Relaxed point defects in InGaS3 (P61)

Each is one defect in a periodic cell, named by the atoms that it adds and removes. Nearby atoms may have rearranged, and its site needn't be the most stable one. Unless it was free, the lattice is the bulk crystal's, which may come from another functional.

Zn in place of one Ga atom (Ga17In18S54Zn, charge -1), relaxed in r2SCAN:
90
Lattice="10.1664 5.8696 0 0 11.7392 0 0 0 18.0595" pbc="T T T"
S 4.387 4.144 0.201
S 0.99 10.014 0.208
S 7.778 10.011 0.202
S 0.991 5.697 0.352
S 7.762 5.689 0.361
S 4.381 11.564 0.354
Ga 4.41 3.919 2.502
Ga 1.027 9.787 2.509
Ga 7.808 9.783 2.502
S 2.416 8.006 2.685
S 9.202 8.004 2.673
S 5.799 13.876 2.685
In 1.146 5.875 3.014
In 7.924 5.878 3.015
In 4.54 11.738 3.018
S 5.373 5.881 3.208
S 1.991 11.75 3.207
S 8.765 11.752 3.203
S 2.345 3.695 3.359
S 5.743 9.562 3.364
S 9.127 15.438 3.37
Ga 5.578 5.788 5.517
Ga 2.2 11.665 5.517
Ga 8.967 11.658 5.514
S 1.039 6.106 5.688
S 7.814 6.108 5.688
S 4.436 11.975 5.692
In 2.26 3.944 6.034
In 5.666 9.819 6.045
In 9.044 15.694 6.039
S 0.993 1.745 6.202
S 4.376 7.613 6.218
S 7.767 13.489 6.215
S 4.75 3.874 6.363
S 1.367 9.754 6.369
S 8.148 9.755 6.372
Ga 1.119 1.863 8.531
Ga 4.567 7.733 8.529
Ga 7.968 13.592 8.526
S 2.01 3.958 8.696
S 5.415 9.824 8.695
S 8.788 15.701 8.705
In 4.484 3.911 9.049
In 1.103 9.809 9.056
In 7.912 9.756 9.101
S 2.388 7.606 9.234
S 9.152 7.568 9.213
S 5.788 13.46 9.234
S 9.209 11.918 9.347
S 5.778 6.034 9.368
S 2.398 11.929 9.361
Ga 2.369 7.823 11.542
Ga 5.761 13.678 11.543
Zn 9.142 7.815 11.57
S 4.369 3.721 11.724
S 0.984 9.608 11.728
S 7.731 9.646 11.703
In 9.004 11.704 12.029
In 5.665 5.838 12.06
In 2.238 11.759 12.054
S 1.395 5.865 12.238
S 4.788 11.719 12.242
S 8.15 5.818 12.262
S 1.082 2.161 12.426
S 4.445 8.02 12.387
S 7.837 13.902 12.383
Ga 7.946 5.935 14.523
Ga 1.197 5.954 14.541
Ga 4.575 11.808 14.543
S 5.712 5.621 14.776
S 2.361 11.475 14.77
S 9.138 11.501 14.752
In 1.132 1.921 14.989
In 4.523 7.788 15.042
In 7.916 13.654 15.038
S 2.41 4.141 15.257
S 5.801 9.991 15.254
S 9.167 15.858 15.269
S 8.806 7.83 15.411
S 2.033 7.869 15.394
S 5.427 13.718 15.395
Ga 2.207 4.004 17.547
Ga 5.601 9.874 17.553
Ga 8.975 15.735 17.561
S 1.383 1.908 17.72
S 4.764 7.78 17.747
S 8.156 13.634 17.75
In 2.283 7.824 18.049
In 9.069 7.81 18.037
In 5.676 13.689 18.052

Zn in place of one Ga atom (Ga17In18S54Zn, charge +1), loosely relaxed in r2SCAN:
90
Lattice="10.1664 5.8696 0 0 11.7392 0 0 0 18.0595" pbc="T T T"
In 2.283 7.834 0.023
In 5.647 13.682 0.031
S 4.38 4.156 0.204
In 9.055 7.876 0.235
S 1.001 10.042 0.197
S 7.754 10.02 0.218
S 7.774 5.761 0.296
S 0.953 5.718 0.361
S 4.368 11.561 0.4
Ga 4.412 3.934 2.517
Ga 1.024 9.805 2.502
Ga 7.779 9.814 2.552
S 2.413 8.021 2.687
S 5.799 13.893 2.704
S 9.166 8.021 2.8
In 1.146 5.892 3.039
In 7.899 5.859 3.028
In 4.555 11.751 3.08
S 5.363 5.91 3.193
S 1.998 11.758 3.205
S 2.33 3.689 3.328
S 8.773 11.733 3.282
S 9.104 15.422 3.308
S 5.742 9.568 3.437
Ga 5.598 5.789 5.506
Ga 2.202 11.597 5.499
Ga 9.036 11.585 5.597
S 1.094 6.083 5.714
S 7.835 6.077 5.692
S 4.429 11.94 5.745
In 2.318 3.914 5.973
In 9.03 15.633 5.983
In 5.718 9.802 6.121
S 0.985 1.697 6.175
S 4.406 7.604 6.24
S 7.795 13.409 6.238
S 4.814 3.836 6.293
S 1.361 9.663 6.279
S 8.226 9.673 6.505
Ga 1.427 1.78 8.398
Ga 4.622 7.676 8.543
Ga 8.007 13.598 8.533
S 2.125 3.914 8.627
S 8.831 15.707 8.663
S 5.51 9.75 8.765
In 1.148 9.706 8.936
In 4.591 3.922 8.963
S 2.44 7.53 9.237
In 8.002 9.762 9.206
S 2.616 11.769 9.163
S 5.833 13.467 9.24
S 5.877 6.012 9.38
S 9.259 11.944 9.415
S 9.672 7.589 9.694
S 0.586 2.177 11.425
Ga 2.368 7.845 11.529
Ga 5.735 13.724 11.538
S 0.969 9.635 11.62
S 4.275 3.706 11.692
In 2.19 11.82 11.742
S 7.593 9.816 11.758
In 5.575 5.792 12.081
In 8.985 11.834 12.058
S 8.072 5.859 12.228
S 4.718 11.762 12.171
S 1.362 5.904 12.277
S 4.433 8.006 12.41
S 7.778 13.994 12.438
Zn 8.67 8.056 12.641
S 2.192 11.689 14.43
Ga 7.922 5.794 14.5
Ga 4.492 11.873 14.457
Ga 1.127 5.987 14.569
S 5.691 5.586 14.808
S 9.077 11.509 14.764
In 4.494 7.765 15.056
S 8.825 7.871 15.072
In 7.845 13.656 15.082
S 5.651 10.038 15.244
S 2.328 4.114 15.26
S 9.206 15.823 15.259
In 1.12 1.915 15.351
S 2.011 7.866 15.43
S 5.347 13.723 15.417
Ga 2.208 4.063 17.587
Ga 5.553 9.88 17.554
Ga 8.995 15.762 17.559
S 4.764 7.775 17.747
S 8.121 13.679 17.756
S 1.338 1.929 17.857

Zn in place of one Ga atom (Ga17In18S54Zn, charge +3), loosely relaxed in r2SCAN:
90
Lattice="10.1664 5.8696 0 0 11.7392 0 0 0 18.0595" pbc="T T T"
In 2.3 7.796 0.049
In 5.706 13.666 0.047
S 4.43 4.147 0.214
S 7.797 9.995 0.226
S 1.086 10.061 0.186
In 9.139 7.89 0.258
S 0.969 5.686 0.361
S 4.423 11.532 0.381
Ga 4.453 3.905 2.526
Ga 1.02 9.819 2.504
Ga 7.755 9.81 2.555
S 2.388 8.017 2.695
S 5.834 13.859 2.702
S 9.163 7.977 2.783
In 1.14 5.872 3.04
In 4.554 11.73 3.064
S 2 11.761 3.198
S 2.366 3.697 3.339
S 5.411 5.891 3.251
S 8.756 11.729 3.255
S 9.067 15.515 3.291
In 7.919 5.956 3.409
S 5.716 9.523 3.414
Ga 2.191 11.594 5.496
Ga 5.53 5.747 5.58
Ga 8.983 11.614 5.568
S 1.047 6.082 5.71
S 4.416 11.933 5.733
S 7.775 6.043 5.918
In 2.24 3.907 5.982
In 9.041 15.595 6.037
In 5.643 9.781 6.099
S 0.961 1.686 6.163
S 7.737 13.436 6.226
S 4.38 7.563 6.334
S 1.359 9.658 6.305
S 4.73 3.805 6.367
S 8.144 9.707 6.456
Ga 1.268 1.777 8.423
Ga 7.941 13.597 8.526
Ga 4.595 7.692 8.639
S 1.964 3.905 8.666
S 8.805 15.676 8.715
S 5.4 9.793 8.787
In 4.444 3.832 8.982
In 1.121 9.703 8.959
S 9.16 7.509 9.127
In 7.884 9.83 9.121
S 2.398 7.515 9.27
S 2.465 11.817 9.261
S 5.769 13.435 9.257
S 9.214 11.95 9.377
S 5.792 5.937 9.55
S 9.465 6.781 11.031
Ga 5.707 13.69 11.548
Ga 2.259 7.83 11.553
S 4.09 3.552 11.728
S 0.921 9.63 11.67
S 7.59 9.879 11.708
S 0.872 2.028 11.837
In 2.367 11.641 11.911
In 5.147 5.748 12.014
In 8.953 11.943 12.003
S 4.845 11.68 12.245
S 1.325 5.863 12.261
S 4.327 8.032 12.428
S 7.742 14.114 12.394
Zn 8.846 8.458 12.776
S 5.857 5.69 14.498
Ga 4.6 11.819 14.546
Ga 1.1 5.95 14.566
S 2.331 11.53 14.602
S 9.036 11.522 14.689
S 8.934 7.889 14.974
In 7.851 13.687 15.036
In 4.468 7.783 15.074
S 9.287 15.826 15.1
In 1.259 1.851 15.315
S 2.355 4.109 15.25
S 5.768 9.972 15.258
Ga 7.919 5.872 15.376
S 1.989 7.824 15.444
S 5.374 13.733 15.432
Ga 9.172 15.687 17.43
Ga 2.255 4.053 17.59
Ga 5.602 9.834 17.562
S 7.831 5.832 17.75
S 4.787 7.719 17.709
S 8.189 13.68 17.692
S 1.395 1.911 17.846

Zn in place of one Ga atom (Ga17In18S54Zn, atomic moments summing to 0.7 μB), relaxed in r2SCAN:
90
Lattice="10.1664 5.8696 0 0 11.7392 0 0 0 18.0595" pbc="T T T"
In 2.277 7.824 0.011
In 5.679 13.691 0.004
S 4.384 4.143 0.212
S 0.993 10.02 0.219
S 7.78 10.015 0.206
S 4.376 11.564 0.341
S 0.983 5.697 0.355
S 7.76 5.683 0.357
Ga 4.396 3.916 2.513
Ga 1.017 9.795 2.521
Ga 7.797 9.79 2.507
S 2.405 8.012 2.699
S 9.188 8.008 2.684
S 5.793 13.878 2.692
In 1.135 5.879 3.016
In 7.907 5.883 3.01
In 4.519 11.749 3.007
S 5.361 5.879 3.218
S 1.973 11.765 3.22
S 8.75 11.764 3.202
S 2.327 3.695 3.371
S 5.72 9.567 3.351
S 9.112 15.445 3.373
Ga 5.571 5.786 5.523
Ga 2.189 11.677 5.529
Ga 8.957 11.693 5.506
S 1.025 6.121 5.698
S 7.805 6.121 5.701
S 4.424 11.991 5.692
In 2.243 3.959 6.033
In 5.619 9.819 6.01
In 9.045 15.711 6.028
S 0.969 1.752 6.241
S 4.361 7.609 6.225
S 7.758 13.515 6.229
S 8.118 9.769 6.331
S 4.734 3.877 6.376
S 1.364 9.763 6.385
Ga 4.564 7.735 8.53
Ga 7.951 13.635 8.536
Ga 1.139 1.897 8.558
S 1.997 3.991 8.712
S 5.373 9.85 8.685
S 8.789 15.737 8.711
In 4.477 3.921 9.047
In 7.863 9.834 8.956
In 1.104 9.808 9.057
S 2.389 7.608 9.243
S 5.78 13.466 9.24
S 9.135 7.664 9.268
S 5.776 6.042 9.386
S 2.378 11.946 9.4
S 9.189 11.938 9.353
Ga 2.379 7.821 11.548
Ga 5.754 13.676 11.549
Zn 9.134 7.742 11.631
S 7.782 9.629 11.622
S 4.347 3.708 11.726
S 0.987 9.601 11.734
In 9.032 11.749 12.034
In 5.64 5.82 12.068
In 2.242 11.739 12.091
S 1.413 5.855 12.242
S 4.809 11.7 12.249
S 8.133 5.774 12.272
S 1.071 2.148 12.446
S 4.453 8.013 12.407
S 7.828 13.914 12.389
Ga 7.953 5.914 14.546
Ga 1.203 5.939 14.551
Ga 4.603 11.798 14.556
S 9.133 11.485 14.725
S 5.717 5.603 14.78
S 2.381 11.469 14.774
In 1.141 1.907 15.03
In 4.523 7.77 15.074
In 7.923 13.648 15.057
S 2.414 4.128 15.266
S 5.812 9.971 15.255
S 9.184 15.848 15.274
S 8.806 7.82 15.412
S 2.031 7.856 15.402
S 5.435 13.716 15.396
Ga 2.206 4.006 17.56
Ga 5.606 9.871 17.562
Ga 8.984 15.726 17.571
S 1.379 1.905 17.733
S 4.76 7.78 17.758
S 8.16 13.625 17.757
In 9.061 7.809 18.051

Zn in place of one Ga atom (Ga17In18S54Zn, charge +2, atomic moments summing to 0.7 μB), loosely relaxed in r2SCAN:
90
Lattice="10.1664 5.8696 0 0 11.7392 0 0 0 18.0595" pbc="T T T"
In 2.296 7.792 0.03
In 5.693 13.664 0.032
In 9.151 7.914 0.109
S 4.407 4.125 0.234
S 7.793 10.014 0.206
S 1.08 10.058 0.193
S 0.979 5.675 0.372
S 4.417 11.524 0.387
Ga 4.45 3.882 2.535
Ga 1.023 9.812 2.502
Ga 7.774 9.778 2.526
S 9.18 7.948 2.683
S 2.394 8.013 2.694
S 5.836 13.839 2.705
In 1.151 5.864 3.039
In 4.563 11.706 3.057
S 5.416 5.872 3.25
S 2.007 11.749 3.211
S 8.77 11.692 3.263
S 9.074 15.502 3.3
S 2.369 3.687 3.369
In 7.931 5.954 3.37
S 5.744 9.51 3.422
Ga 2.204 11.601 5.512
Ga 5.543 5.76 5.58
Ga 8.985 11.596 5.581
S 1.048 6.077 5.715
S 4.432 11.937 5.729
S 7.792 6.056 5.888
In 2.236 3.901 6.016
In 9.049 15.595 6.03
In 5.665 9.791 6.112
S 0.968 1.678 6.204
S 7.745 13.429 6.222
S 4.381 7.582 6.31
S 1.364 9.678 6.341
S 4.729 3.831 6.395
S 8.149 9.712 6.513
Ga 1.223 1.776 8.486
Ga 7.927 13.583 8.531
Ga 4.556 7.709 8.619
S 1.941 3.906 8.693
S 8.783 15.67 8.692
S 5.361 9.809 8.787
In 4.428 3.848 9.02
In 1.098 9.735 9.013
S 9.111 7.505 9.177
In 7.828 9.832 9.22
S 2.371 7.533 9.27
S 2.422 11.849 9.348
S 5.754 13.439 9.254
S 9.19 11.943 9.399
S 5.779 5.97 9.495
S 9.09 6.506 10.929
Ga 2.269 7.845 11.563
Ga 5.695 13.665 11.557
S 4.176 3.628 11.72
S 0.897 9.618 11.69
S 7.637 9.807 11.778
In 5.255 5.816 11.993
In 2.211 11.729 12.018
In 8.961 11.888 12.043
S 4.756 11.7 12.243
S 1.194 2.273 12.321
S 1.34 5.881 12.266
S 4.347 8.072 12.409
S 7.737 14.058 12.402
Zn 9.038 8.242 12.527
S 5.851 5.684 14.49
Ga 4.56 11.79 14.543
Ga 1.148 5.974 14.575
S 2.328 11.46 14.722
S 9.085 11.531 14.732
S 8.879 7.894 14.887
In 1.272 1.952 14.963
In 7.85 13.672 15.046
In 4.487 7.795 15.054
S 9.272 15.816 15.09
S 5.792 9.974 15.247
S 2.443 4.198 15.262
Ga 7.93 5.901 15.343
S 2.007 7.873 15.434
S 5.374 13.702 15.433
Ga 9.166 15.707 17.412
Ga 5.6 9.838 17.543
Ga 2.235 4.029 17.559
S 1.371 1.91 17.653
S 7.818 5.841 17.725
S 4.787 7.723 17.709
S 8.183 13.7 17.71
